Relaxed structures: P42/mnm ZnF2(101) on I4/mmm Bi2O2Te(112)

3 cells of ZnF2(101) on 2 of Bi2O2Te(112), with [10-1] along [1-10]; the film is strained by −0.1% and −1.1% in the plane and +0.8% along its normal. The learned potential PET-MAD placed the film on the substrate, for up to three pairs of terminations. DFT then relaxed up to 6 Å on each side of the interface, with the rest of the substrate held and the rest of the film rigid, and the same atoms of each slab alone.

The interface (36 Bi, 84 F, 36 O, 18 Te and 42 Zn atoms), relaxed in r2SCAN+rVV10:
216
Lattice="5.6281 0 0 0 13.8877 0 0 0 53.76" pbc="T T F"
Bi 2.813 0.49 6.53
Bi 2.813 7.434 6.53
Te 5.622 2.127 6.787
Te 5.622 9.071 6.787
O 1.483 5.734 6.965
O 4.141 5.734 6.964
O 1.483 12.678 6.965
O 4.141 12.678 6.964
Bi 2.811 4.105 7.661
Bi 2.811 11.049 7.661
Bi 5.626 6.269 8.493
Bi 5.626 13.213 8.493
Te 2.813 1.046 9.415
O 1.426 4.499 9.428
O 4.198 4.499 9.427
Te 2.813 7.99 9.415
O 1.426 11.443 9.428
O 4.198 11.443 9.427
Bi -0.001 2.866 10.155
Bi -0.001 9.81 10.155
Bi 2.814 5.064 11.201
Bi 2.814 12.008 11.201
O 1.407 3.371 11.989
O 4.221 3.371 11.989
Te 0 6.842 11.989
O 1.407 10.314 11.989
O 4.221 10.314 11.989
Te 0 13.786 11.989
Bi 2.814 1.677 12.777
Bi 2.814 8.621 12.777
Bi 0 3.924 13.773
Bi 0 10.868 13.773
O 1.407 2.23 14.562
O 4.221 2.23 14.562
Te 2.814 5.702 14.562
O 1.407 9.174 14.562
O 4.221 9.174 14.562
Te 2.814 12.646 14.562
Bi 0 0.536 15.35
Bi 0 7.48 15.35
Bi 2.814 2.784 16.346
Bi 2.814 9.727 16.346
O 1.407 1.09 17.134
O 4.221 1.09 17.134
Te 0 4.562 17.134
O 1.407 8.034 17.134
O 4.221 8.034 17.134
Te 0 11.505 17.134
Bi 2.814 6.34 17.922
Bi 2.814 13.284 17.922
Bi 0 1.643 18.918
Bi 0 8.587 18.918
Te 2.814 3.421 19.707
O 1.407 6.893 19.707
O 4.221 6.893 19.707
Te 2.814 10.365 19.707
O 1.407 13.837 19.707
O 4.221 13.837 19.707
Bi 0 5.199 20.495
Bi 0 12.143 20.495
Bi 2.814 0.503 21.491
Bi 2.814 7.447 21.491
Te 0 2.281 22.279
O 1.407 5.753 22.279
O 4.221 5.753 22.279
Te 0 9.225 22.279
O 1.407 12.697 22.279
O 4.221 12.697 22.279
Bi 2.816 4.094 23.045
Bi 2.815 11.031 23.123
Bi 5.623 13.264 24.029
Bi 0.004 6.275 24.143
O 1.432 4.631 24.814
O 4.204 4.624 24.825
Te 2.821 8.109 24.816
Te 2.817 1.087 24.932
O 1.426 11.614 24.899
O 4.206 11.623 24.889
Bi 5.616 9.864 25.717
Bi 0.002 2.894 25.83
Bi 2.817 5.093 26.562
Bi 2.8 11.976 26.694
O 1.504 3.49 27.282
O 4.147 3.497 27.329
O 1.456 10.318 27.305
O 4.128 10.31 27.259
Te 0.016 6.926 27.361
Bi 2.783 8.634 27.728
Te 5.619 0.19 27.928
Bi 2.832 1.85 27.915
F 1.457 2.788 30.007
F 4.119 11.505 29.985
F 1.426 11.941 29.955
F 4.116 2.45 30.067
F 3.957 6.929 30.126
F 1.247 7.631 30.17
Zn 0.124 1.314 30.442
Zn 0.026 6.231 30.761
Zn 0.091 10.812 30.775
Zn 2.924 12.795 30.825
Zn 2.894 3.708 30.923
Zn 2.872 8.283 30.98
F 1.802 0.447 31.432
F 1.743 5.215 31.449
F 4.589 4.689 31.526
F 4.615 9.254 31.503
F 1.786 9.825 31.545
F 4.566 13.854 31.471
F 0.22 2.251 32.482
F 0.242 11.601 32.623
F 3.02 2.848 32.696
F 0.245 6.936 32.657
F 3.07 12.063 32.674
F 3.057 7.456 32.752
Zn 1.832 1.381 33.308
Zn 4.746 3.674 33.339
Zn 1.886 5.98 33.382
Zn 4.732 8.383 33.393
Zn 1.872 10.666 33.396
Zn 4.699 13.04 33.362
F 3.491 0.51 34.137
F 0.732 4.571 34.135
F 0.703 -0.001 34.166
F 3.543 5.099 34.152
F 0.719 9.262 34.182
F 3.53 9.758 34.161
F 1.971 2.295 35.197
F 4.78 2.799 35.193
F 1.971 6.924 35.197
F 4.78 7.428 35.193
F 1.971 11.553 35.197
F 4.78 12.057 35.193
Zn 3.608 1.39 35.988
Zn 0.794 3.704 35.988
Zn 3.608 6.019 35.988
Zn 0.794 8.334 35.988
Zn 3.608 10.648 35.988
Zn 0.794 12.963 35.988
F 5.243 0.483 36.782
F 2.433 4.614 36.785
F 5.243 5.112 36.782
F 2.433 9.243 36.785
F 5.243 9.742 36.782
F 2.433 13.872 36.785
F 3.711 2.295 37.821
F 0.892 2.799 37.817
F 3.711 6.924 37.821
F 0.892 7.428 37.817
F 3.711 11.553 37.821
F 0.892 12.057 37.817
Zn 5.348 1.39 38.612
Zn 2.533 3.704 38.612
Zn 5.348 6.019 38.612
Zn 2.533 8.334 38.612
Zn 5.348 10.648 38.612
Zn 2.533 12.963 38.612
F 1.354 0.483 39.406
F 4.172 4.614 39.409
F 1.354 5.112 39.406
F 4.172 9.243 39.409
F 1.354 9.742 39.406
F 4.172 13.872 39.409
F 5.45 2.295 40.445
F 2.631 2.799 40.441
F 5.45 6.924 40.445
F 2.631 7.428 40.441
F 5.45 11.553 40.445
F 2.631 12.057 40.441
Zn 1.459 1.39 41.236
Zn 4.273 3.704 41.236
Zn 1.459 6.019 41.236
Zn 4.273 8.334 41.236
Zn 1.459 10.648 41.236
Zn 4.273 12.963 41.236
F 3.094 0.483 42.03
F 0.284 4.614 42.033
F 3.094 5.112 42.03
F 0.284 9.243 42.033
F 3.094 9.742 42.03
F 0.284 13.872 42.033
F 1.544 2.295 43.067
F 4.355 2.803 43.066
F 1.544 6.924 43.067
F 4.355 7.432 43.066
F 1.544 11.553 43.067
F 4.355 12.061 43.066
Zn 3.174 1.424 43.868
Zn 0.36 3.671 43.867
Zn 3.174 6.053 43.868
Zn 0.36 8.3 43.867
Zn 3.174 10.682 43.868
Zn 0.36 12.929 43.867
F 4.82 0.489 44.575
F 2.005 4.606 44.575
F 4.82 5.118 44.575
F 2.005 9.235 44.575
F 4.82 9.748 44.575
F 2.005 13.864 44.575
F 3.293 2.3 45.744
F 0.481 2.794 45.744
F 3.293 6.929 45.744
F 0.481 7.423 45.744
F 3.293 11.558 45.744
F 0.481 12.052 45.744
Zn 4.973 1.246 46.429
Zn 2.158 3.846 46.428
Zn 4.973 5.875 46.429
Zn 2.158 8.475 46.428
Zn 4.973 10.505 46.429
Zn 2.158 13.104 46.428
F 0.914 0.474 47.225
F 3.726 4.621 47.223
F 0.914 5.103 47.225
F 3.726 9.25 47.223
F 0.914 9.732 47.225
F 3.726 13.88 47.223

The strained slab of P42/mnm ZnF2(101) alone (84 F and 42 Zn atoms), relaxed in r2SCAN+rVV10:
126
Lattice="5.6281 0 0 0 13.8877 0 0 0 30.24" pbc="T T F"
F 4.167 2.305 6.51
F 1.351 2.789 6.511
F 4.167 6.934 6.51
F 1.35 7.419 6.51
F 4.168 11.563 6.51
F 1.351 12.046 6.508
Zn 0.109 1.53 7.306
Zn 2.922 3.562 7.304
Zn 0.108 6.161 7.307
Zn 2.923 8.189 7.304
Zn 0.108 10.789 7.306
Zn 2.922 12.819 7.303
F 1.786 0.476 7.987
F 4.602 4.615 7.99
F 1.785 5.107 7.989
F 4.603 9.243 7.989
F 1.786 9.734 7.99
F 4.601 13.873 7.989
F 0.264 2.29 9.16
F 3.077 2.799 9.156
F 0.265 6.92 9.16
F 3.078 7.427 9.156
F 0.264 11.548 9.159
F 3.078 12.057 9.155
Zn 1.908 1.355 9.867
Zn 4.722 3.736 9.864
Zn 1.908 5.982 9.867
Zn 4.722 8.366 9.866
Zn 1.908 10.611 9.866
Zn 4.722 12.994 9.864
F 3.54 0.483 10.664
F 0.729 4.603 10.667
F 3.54 5.111 10.665
F 0.728 9.232 10.666
F 3.541 9.742 10.664
F 0.729 13.859 10.664
F 1.988 2.292 11.704
F 4.796 2.796 11.701
F 1.988 6.921 11.704
F 4.796 7.425 11.701
F 1.988 11.55 11.704
F 4.796 12.054 11.701
Zn 3.624 1.386 12.496
Zn 0.81 3.701 12.495
Zn 3.624 6.016 12.496
Zn 0.81 8.33 12.495
Zn 3.624 10.645 12.496
Zn 0.81 12.959 12.495
F 5.259 0.48 13.29
F 2.449 4.61 13.292
F 5.259 5.109 13.29
F 2.449 9.239 13.292
F 5.259 9.738 13.29
F 2.449 13.869 13.292
F 3.727 2.292 14.328
F 0.908 2.796 14.325
F 3.727 6.921 14.328
F 0.908 7.425 14.325
F 3.727 11.55 14.328
F 0.908 12.054 14.325
Zn 5.364 1.386 15.12
Zn 2.549 3.701 15.12
Zn 5.364 6.016 15.12
Zn 2.549 8.33 15.12
Zn 5.364 10.645 15.12
Zn 2.549 12.959 15.12
F 1.37 0.48 15.914
F 4.189 4.61 15.916
F 1.37 5.109 15.914
F 4.189 9.239 15.916
F 1.37 9.738 15.914
F 4.189 13.869 15.916
F 2.647 2.796 16.949
F 2.647 7.425 16.949
F 2.647 12.054 16.949
F 5.466 2.292 16.952
F 5.466 6.921 16.952
F 5.466 11.55 16.952
Zn 1.475 1.386 17.744
Zn 4.289 3.701 17.744
Zn 1.475 6.016 17.744
Zn 4.289 8.33 17.744
Zn 1.475 10.645 17.744
Zn 4.289 12.959 17.744
F 3.11 0.48 18.538
F 0.3 4.61 18.541
F 3.11 5.109 18.538
F 0.3 9.239 18.541
F 3.11 9.738 18.538
F 0.3 13.869 18.541
F 1.56 2.292 19.574
F 4.371 2.8 19.573
F 1.56 6.921 19.574
F 4.371 7.429 19.573
F 1.56 11.55 19.574
F 4.371 12.058 19.573
Zn 3.19 1.42 20.375
Zn 0.376 3.668 20.375
Zn 3.19 6.05 20.375
Zn 0.376 8.297 20.375
Zn 3.19 10.679 20.375
Zn 0.376 12.926 20.375
F 4.836 0.486 21.083
F 2.022 4.603 21.082
F 4.836 5.115 21.083
F 2.022 9.232 21.082
F 4.836 9.744 21.083
F 2.022 13.861 21.082
F 3.309 2.296 22.252
F 0.497 2.79 22.251
F 3.309 6.926 22.252
F 0.497 7.42 22.251
F 3.309 11.555 22.252
F 0.497 12.049 22.251
Zn 4.989 1.243 22.937
Zn 2.174 3.843 22.936
Zn 4.989 5.872 22.937
Zn 2.174 8.472 22.936
Zn 4.989 10.501 22.937
Zn 2.174 13.101 22.936
F 0.93 0.471 23.732
F 3.742 4.618 23.73
F 0.93 5.1 23.732
F 3.742 9.247 23.73
F 0.93 9.729 23.732
F 3.742 13.876 23.73
